Relaxed surfaces of InGa3N4 (P-43m)

Miller indices refer to the conventional cell with roughly a = 4.7 Å. A slab's termination, or an adsorbate's site, needn't be the most stable one. Unless it was free, the lattice is the bulk crystal's, which may come from another functional.

A (320) slab (24 Ga, 8 In and 32 N atoms), relaxed in r2SCAN with the first 27 atoms held:
64
Lattice="4.623 0 0 0 16.6684 0 0 0 25.5405" pbc="T T F"
N 3.4 7.279 10.677
Ga 2.311 0.641 11.017
In 0 8.975 11.017
N 1.223 2.225 11.43
N 3.4 10.671 11.356
Ga 2.311 3.847 11.658
Ga 0 12.181 11.658
N 1.223 5.468 11.885
N 3.4 13.69 11.96
Ga 2.311 7.052 12.299
In 0 15.386 12.299
N 3.4 0.414 12.638
N 1.223 8.636 12.712
Ga 0 1.923 12.94
Ga 2.311 10.257 12.94
N 3.4 3.433 13.242
N 1.223 11.879 13.167
In 0 5.129 13.581
Ga 2.311 13.463 13.581
N 3.4 6.825 13.92
N 1.223 15.047 13.995
Ga 2.311 0 14.222
Ga 0 8.334 14.222
N 1.223 1.621 14.449
N 3.4 9.844 14.524
Ga 2.311 3.205 14.863
In 0 11.54 14.863
Ga 1.969 14.705 7.546
N 1.116 16.365 7.533
Ga 2.098 1.19 8.037
N 1.398 2.909 8.036
In 0.109 12.754 8.137
Ga 2.102 4.489 8.693
N 1.138 6.08 8.8
N 3.417 14.435 8.797
Ga 4.578 15.989 9.06
Ga 2.074 7.605 9.307
N 1.342 9.307 9.338
N 3.423 0.845 9.4
In 0.003 2.568 9.645
Ga 2.178 10.869 9.891
N 3.43 4.262 10.08
N 1.168 12.474 10.102
Ga 4.602 5.78 10.338
Ga 2.31 14.063 10.388
N 1.226 15.707 10.594
N 3.35 13.235 15.121
N 1.253 4.817 15.312
Ga 4.52 14.77 15.488
Ga 2.316 6.445 15.555
N 1.249 8.066 15.809
N 3.389 16.235 15.771
In 4.456 1.287 16.063
Ga 2.389 9.606 16.184
N 3.422 3.016 16.445
Ga 4.395 4.573 16.542
N 1.431 11.209 16.543
Ga 2.338 12.942 16.739
N 3.441 6.068 17.093
N 0.531 13.751 17.138
In 4.5 7.783 17.429
Ga 4.6 11.08 17.748
N 4.205 12.996 17.703
N 3.529 9.578 17.807

A (210) slab (15 Ga, 5 In and 20 N atoms), relaxed in r2SCAN with the first 16 atoms held:
40
Lattice="4.623 0 0 0 10.3373 0 0 0 25.1641" pbc="T T F"
N 1.223 8.817 10.698
N 3.4 3.708 10.818
Ga 2.311 0 11.305
Ga 0 5.169 11.305
N 3.4 6.629 11.792
N 1.223 1.521 11.912
Ga 2.311 3.101 12.339
In 0 8.27 12.339
N 1.223 4.682 12.765
N 3.4 9.911 12.886
Ga 0 1.034 13.372
Ga 2.311 6.202 13.372
N 3.4 2.494 13.859
N 1.223 7.723 13.979
In 0 4.135 14.406
Ga 2.311 9.304 14.406
Ga 1.958 8.17 7.539
N 1.112 9.826 7.736
In 0.08 6.164 7.895
Ga 2.094 0.911 8.411
N 1.398 2.626 8.605
N 3.41 7.773 8.756
Ga 4.571 9.28 9.203
Ga 2.205 4.116 9.373
N 3.422 0.42 9.729
N 1.166 5.663 9.802
In 0.014 2.103 10.175
Ga 2.305 7.203 10.283
N 1.238 0.546 14.906
N 3.349 5.797 14.878
Ga 4.52 7.27 15.438
Ga 2.381 2.026 15.466
N 3.404 8.713 15.903
N 1.434 3.586 16.025
Ga 2.338 5.273 16.44
In 4.466 0.034 16.462
N 0.527 6.029 16.943
N 3.529 1.795 17.065
Ga 4.603 3.285 17.197
N 4.205 5.203 17.396

A (100) slab (18 Ga, 6 In and 24 N atoms), relaxed in r2SCAN with the first 16 atoms held:
48
Lattice="4.623 0 0 0 9.246 0 0 0 26.986" pbc="T T F"
In 0 0 11.793
Ga 2.311 2.311 11.793
In 0 4.623 11.793
Ga 2.311 6.934 11.793
N 3.4 1.223 13.016
N 1.223 3.4 13.016
N 3.4 5.846 13.016
N 1.223 8.023 13.016
Ga 2.311 0 14.104
Ga 0 2.311 14.104
Ga 2.311 4.623 14.104
Ga 0 6.934 14.104
N 1.223 1.223 15.193
N 3.4 3.4 15.193
N 1.223 5.846 15.193
N 3.4 8.023 15.193
In 0.495 5.104 6.968
In 4.535 9.161 6.985
Ga 2.559 7.162 7.332
Ga 1.868 1.902 7.416
N 1.157 3.454 8.332
N 3.383 1.193 8.401
N 3.502 5.788 8.369
N 1.198 8.053 8.431
Ga 2.349 4.603 9.435
Ga 4.557 2.349 9.455
Ga 0.031 6.92 9.51
Ga 2.299 9.238 9.529
N 1.198 1.253 10.565
N 3.384 3.405 10.578
N 1.257 5.823 10.569
N 3.405 8.009 10.584
Ga 2.312 2.312 16.363
Ga 2.312 6.934 16.363
In 0 0 16.483
In 0 4.623 16.483
N 3.316 1.307 17.638
N 1.307 3.316 17.637
N 3.316 5.93 17.638
N 1.308 7.939 17.638
Ga 2.312 0 18.735
Ga 0 2.312 18.735
Ga 2.312 4.623 18.735
Ga 0 6.934 18.735
N 0.477 0.476 19.551
N 4.147 4.146 19.551
N 0.477 5.099 19.551
N 4.147 8.769 19.551

A (221) slab (21 Ga, 7 In and 28 N atoms), relaxed in r2SCAN with the first 20 atoms held:
56
Lattice="6.5379 0 0 3.2689 9.8068 0 0 0 24.7641" pbc="T T F"
Ga 3.269 2.179 10.66
In 6.538 2.179 10.66
N 6.538 8.267 10.978
N 3.269 8.204 11.157
Ga 4.903 9.262 11.43
Ga 8.172 9.262 11.43
N 4.808 5.385 11.793
N 8.267 5.385 11.793
Ga 3.269 6.538 12.201
In 6.538 6.538 12.201
N 3.269 2.819 12.519
N 6.538 2.756 12.698
Ga 1.634 3.814 12.971
Ga 4.903 3.814 12.971
N 4.808 9.744 13.334
N 8.267 9.744 13.334
In 3.269 1.09 13.742
Ga 6.538 1.09 13.742
N 3.269 7.178 14.06
N 6.538 7.114 14.239
N 1.545 2.183 7.249
N 4.993 2.183 7.249
In 3.269 3.169 7.584
Ga 6.538 2.985 7.777
N 6.538 9.335 8.165
N 3.269 9.526 8.17
Ga 1.675 0.552 8.29
Ga 4.863 0.552 8.29
N 5.012 6.51 8.854
N 8.064 6.51 8.854
In 3.269 7.613 8.933
Ga 6.538 7.615 9.028
N 6.538 3.937 9.463
N 3.269 3.868 9.622
Ga 4.899 4.937 9.845
Ga 8.177 4.937 9.845
N 1.744 1.053 10.335
N 4.794 1.053 10.335
Ga 4.873 8.186 14.483
Ga 8.203 8.186 14.483
N 1.549 4.312 14.934
N 4.988 4.312 14.934
Ga 6.538 5.466 15.336
In 3.269 5.476 15.372
N 6.538 1.649 15.697
Ga 1.576 2.662 15.815
Ga 4.962 2.662 15.815
N 3.269 1.741 15.98
N 4.93 8.756 16.438
N 8.146 8.756 16.438
Ga 6.538 9.684 16.542
N 6.538 6.054 17.196
Ga 4.939 7.024 17.295
Ga 8.137 7.024 17.295
N 3.269 6.211 17.396
In 6.538 0.142 17.492

A (111) slab (24 Ga, 8 In and 32 N atoms), relaxed in r2SCAN with the first 24 atoms held:
64
Lattice="6.5379 0 0 0 11.324 0 0 0 25.0163" pbc="T T F"
In 0 0 10.545
Ga 3.269 0 10.545
Ga 1.634 2.831 10.545
Ga 4.903 2.831 10.545
Ga 0 5.662 10.545
In 3.269 5.662 10.545
Ga 1.634 8.493 10.545
Ga 4.903 8.493 10.545
N 1.539 2.886 12.508
N 4.998 2.886 12.508
N 0 5.552 12.508
N 1.729 8.548 12.508
N 4.808 8.548 12.508
N 3.269 11.214 12.508
N 0 0 12.663
N 3.269 5.662 12.663
Ga 0 1.887 13.214
In 3.269 1.887 13.214
Ga 1.634 4.718 13.214
Ga 4.903 4.718 13.214
In 0 7.549 13.214
Ga 3.269 7.549 13.214
Ga 1.634 10.38 13.214
Ga 4.903 10.38 13.214
N 0 1.645 7.291
N 3.269 1.893 7.31
N 1.776 4.793 7.297
N 4.762 4.793 7.297
N 0 7.514 7.272
In 0 3.742 7.577
In 3.269 9.779 7.721
Ga 3.269 3.795 7.838
Ga 0 9.256 7.932
Ga 1.665 1.221 7.954
Ga 4.873 1.221 7.954
Ga 1.375 6.427 7.951
Ga 5.163 6.427 7.951
N 1.739 0.978 9.91
N 4.799 0.978 9.91
N 3.269 3.648 9.922
N 1.548 6.687 9.884
N 4.99 6.687 9.884
N 0 9.317 9.902
N 0 3.768 9.968
N 3.269 9.435 9.951
N 1.658 4.748 15.118
N 4.879 4.748 15.118
N 3.269 7.625 15.117
N 1.577 10.391 15.219
N 4.961 10.391 15.219
N 0 1.791 15.31
Ga 1.658 0.893 15.649
Ga 4.88 0.893 15.649
N 3.269 1.934 15.582
N 0 7.478 15.629
Ga 0 9.377 15.628
In 0 3.833 15.953
Ga 3.269 4.145 16.021
Ga 1.88 6.545 15.978
Ga 4.657 6.545 15.978
In 3.269 9.416 16.451
N 3.269 5.722 17.158
N 0.547 7.737 19.7
N 5.991 7.737 19.7
